Relaxed crystal structures

CaPbF4 (I41/amd), relaxed in PBE0:
{"group": "I4_1/amd", "origin": 2, "cell": {"a": 5.738, "c": 11.328}, "sites": [["Ca", "4a", 0, 0.75, 0.125], ["Pb", "4b", 0, 0.25, 0.375], ["F", "16f", 0.2304, 0, 0]]}

ZnHfF6 (P42/m), relaxed in r2SCAN:
{"group": "P4_2/m", "cell": {"a": 4.86, "c": 7.511}, "sites": [["Hf", "2e", 0, 0, 0.25], ["Zn", "2b", 0.5, 0.5, 0], ["F", "4j", 0.1638, 0.1978, 0], ["F", "8k", 0.3013, 0.7498, 0.1694]]}

YbZnF4 (I41/a), relaxed in r2SCAN:
{"group": "I4_1/a", "origin": 2, "cell": {"a": 5.337, "c": 11.132}, "sites": [["Yb", "4a", 0, 0.25, 0.125], ["Zn", "4b", 0, 0.25, 0.625], ["F", "16f", 0.1753, 0.0162, 0.2875]]}
